Relaxed structures: Fm-3m Ir(110) on P63/mmc TiSe(10-10)

9 cells of Ir(110) on 4 of TiSe(10-10), with [1-11] along [0001]; the film is strained by +1.7% and −3.0% in the plane and +0.7% along its normal. The learned potential PET-MAD placed the film on the substrate, for up to three pairs of terminations. DFT then relaxed up to 6 Å on each side of the interface, with the rest of the substrate held and the rest of the film rigid, and the same atoms of each slab alone.

The interface (Ir81Se32Ti32), relaxed in r2SCAN+rVV10:
145
Lattice="0 6.7532 0 -13.6588 0 0 0 0 38.4" pbc="T T F"
Se -10.245 1.687 7.417
Se -6.831 1.687 7.417
Se -3.416 1.687 7.417
Se -0.001 1.687 7.417
Ti -11.954 0.195 8.698
Ti -8.539 0.195 8.698
Ti -5.125 0.195 8.698
Ti -1.71 0.195 8.698
Ti -11.953 3.178 8.696
Ti -8.538 3.178 8.696
Ti -5.123 3.178 8.696
Ti -1.709 3.178 8.696
Se -10.245 5.065 9.282
Se -6.83 5.065 9.282
Se -3.416 5.065 9.282
Se -0.001 5.065 9.282
Se -11.956 1.69 10.608
Se -8.541 1.69 10.608
Se -5.126 1.69 10.608
Se -1.712 1.69 10.608
Ti -10.247 3.418 11.403
Ti -6.833 3.418 11.403
Ti -3.418 3.418 11.403
Ti -0.003 3.418 11.403
Ti -10.247 6.711 11.4
Ti -6.833 6.711 11.4
Ti -3.418 6.711 11.4
Ti -0.003 6.711 11.4
Se -11.954 5.067 12.41
Se -8.539 5.067 12.41
Se -5.124 5.067 12.41
Se -1.709 5.067 12.41
Se -13.643 1.744 13.437
Se -3.401 1.72 13.421
Se -10.235 1.739 13.525
Se -6.883 1.743 13.503
Ti -12.038 6.727 14.227
Ti -5.102 0.015 14.297
Ti -5.141 3.414 14.327
Ti -1.677 3.419 14.337
Ti -8.513 6.684 14.251
Ti -1.667 6.742 14.348
Ti -11.935 3.466 14.448
Ti -8.576 3.529 14.503
Se -6.791 5.15 15.226
Se -3.404 5.1 15.32
Se -0.017 5.091 15.341
Se -10.314 5.26 15.43
Se -1.641 1.413 16.484
Se -5.126 1.671 16.534
Se -11.908 2.261 16.728
Se -8.52 3.034 17.071
Ti -3.494 6.633 17.519
Se -8.323 6.735 17.688
Se -5.403 4.983 17.828
Ti -10.517 4.223 18.07
Se -12.418 5.992 18.137
Se -1.854 4.502 18.201
Ti -6.044 0.634 18.824
Ti -10.464 0.924 18.759
Ti -4.176 2.967 18.835
Ti -13.28 3.101 18.837
Ti -1.163 0.428 18.851
Ti -7.632 4.546 18.929
Ir -3.596 0.587 19.896
Ir -1.95 2.669 20.106
Ir -8.165 0.471 20.181
Ir -12.714 0.564 20.223
Ir -6.536 2.716 20.224
Ir -11.166 2.801 20.208
Ir -9.723 5.035 20.228
Ir -5.117 5.047 20.255
Ir -0.596 5.035 20.308
Ir -5.83 0.519 21.547
Ir -4.304 2.781 21.507
Ir -10.426 0.526 21.556
Ir -1.363 0.569 21.555
Ir -13.422 2.789 21.581
Ir -8.877 2.797 21.555
Ir -7.388 5.049 21.579
Ir -11.959 5.055 21.644
Ir -2.835 5.083 21.624
Ir -8.131 0.55 22.881
Ir -12.697 0.557 22.931
Ir -3.591 0.567 22.937
Ir -11.159 2.808 22.933
Ir -6.587 2.787 22.924
Ir -2.067 2.804 22.92
Ir -5.111 5.046 22.911
Ir -9.653 5.037 22.951
Ir -0.573 5.057 22.955
Ir -10.408 0.55 24.308
Ir -5.865 0.537 24.322
Ir -1.31 0.554 24.327
Ir -13.442 2.787 24.333
Ir -8.88 2.783 24.288
Ir -4.341 2.79 24.329
Ir -7.377 5.037 24.34
Ir -2.837 5.048 24.309
Ir -11.937 5.053 24.321
Ir -12.689 0.544 25.686
Ir -8.136 0.544 25.686
Ir -3.583 0.544 25.686
Ir -11.172 2.795 25.686
Ir -6.619 2.795 25.686
Ir -2.066 2.795 25.686
Ir -9.654 5.046 25.686
Ir -5.101 5.046 25.686
Ir -0.548 5.046 25.686
Ir -10.413 0.543 27.008
Ir -5.86 0.543 27.008
Ir -1.307 0.543 27.008
Ir -13.448 2.794 27.008
Ir -8.896 2.794 27.008
Ir -4.343 2.794 27.008
Ir -11.931 5.045 27.008
Ir -7.378 5.045 27.008
Ir -2.825 5.045 27.008
Ir -12.689 0.544 28.394
Ir -8.136 0.544 28.394
Ir -3.583 0.544 28.394
Ir -11.171 2.795 28.394
Ir -6.618 2.795 28.394
Ir -2.066 2.795 28.394
Ir -9.654 5.046 28.394
Ir -5.101 5.046 28.394
Ir -0.548 5.046 28.394
Ir -10.411 0.542 29.795
Ir -5.858 0.542 29.795
Ir -1.305 0.542 29.795
Ir -13.447 2.793 29.795
Ir -8.894 2.793 29.795
Ir -4.341 2.793 29.795
Ir -11.929 5.044 29.795
Ir -7.376 5.044 29.795
Ir -2.823 5.044 29.795
Ir -12.687 0.538 31.011
Ir -8.134 0.538 31.011
Ir -3.581 0.538 31.011
Ir -11.169 2.789 31.011
Ir -6.616 2.789 31.011
Ir -2.063 2.789 31.011
Ir -9.652 5.04 31.011
Ir -5.098 5.04 31.011
Ir -0.546 5.04 31.011

The strained slab of Fm-3m Ir(110) alone (Ir81), relaxed in r2SCAN+rVV10:
81
Lattice="0 6.7532 0 -13.6588 0 0 0 0 24" pbc="T T F"
Ir -12.688 0.561 6.668
Ir -8.135 0.561 6.668
Ir -3.582 0.561 6.668
Ir -11.17 2.812 6.668
Ir -6.617 2.812 6.668
Ir -2.064 2.812 6.668
Ir -9.653 5.063 6.667
Ir -5.1 5.064 6.668
Ir -0.547 5.063 6.668
Ir -10.412 0.56 7.885
Ir -5.859 0.56 7.885
Ir -1.306 0.56 7.885
Ir -13.447 2.812 7.885
Ir -8.894 2.812 7.885
Ir -4.341 2.812 7.885
Ir -11.929 5.063 7.885
Ir -7.376 5.063 7.885
Ir -2.824 5.063 7.885
Ir -12.689 0.561 9.284
Ir -8.136 0.561 9.284
Ir -3.583 0.561 9.284
Ir -11.171 2.812 9.284
Ir -6.618 2.812 9.284
Ir -2.065 2.812 9.284
Ir -9.653 5.063 9.284
Ir -5.1 5.063 9.284
Ir -0.547 5.063 9.284
Ir -10.412 0.561 10.661
Ir -5.859 0.562 10.661
Ir -1.306 0.562 10.661
Ir -13.447 2.813 10.661
Ir -8.894 2.813 10.661
Ir -4.341 2.813 10.661
Ir -11.93 5.064 10.661
Ir -7.377 5.064 10.661
Ir -2.824 5.064 10.661
Ir -12.689 0.562 12.008
Ir -8.136 0.562 12.008
Ir -3.583 0.562 12.008
Ir -11.171 2.813 12.008
Ir -6.618 2.813 12.008
Ir -2.065 2.813 12.008
Ir -9.653 5.064 12.008
Ir -5.1 5.064 12.008
Ir -0.547 5.064 12.008
Ir -10.412 0.56 13.33
Ir -5.859 0.56 13.33
Ir -1.306 0.56 13.33
Ir -13.448 2.811 13.33
Ir -8.895 2.811 13.33
Ir -4.342 2.811 13.33
Ir -11.93 5.062 13.33
Ir -7.377 5.062 13.33
Ir -2.824 5.062 13.33
Ir -12.688 0.562 14.717
Ir -8.135 0.562 14.717
Ir -3.582 0.562 14.717
Ir -11.171 2.813 14.717
Ir -6.618 2.813 14.717
Ir -2.065 2.813 14.717
Ir -9.653 5.064 14.717
Ir -5.1 5.064 14.717
Ir -0.547 5.064 14.717
Ir -10.41 0.56 16.118
Ir -5.858 0.56 16.118
Ir -1.305 0.56 16.118
Ir -13.446 2.811 16.118
Ir -8.893 2.811 16.118
Ir -4.34 2.811 16.118
Ir -11.928 5.062 16.118
Ir -7.375 5.062 16.118
Ir -2.822 5.062 16.118
Ir -12.686 0.556 17.334
Ir -8.133 0.556 17.334
Ir -3.58 0.556 17.334
Ir -11.168 2.807 17.334
Ir -6.615 2.807 17.334
Ir -2.062 2.807 17.334
Ir -9.651 5.058 17.334
Ir -5.098 5.058 17.334
Ir -0.545 5.058 17.334
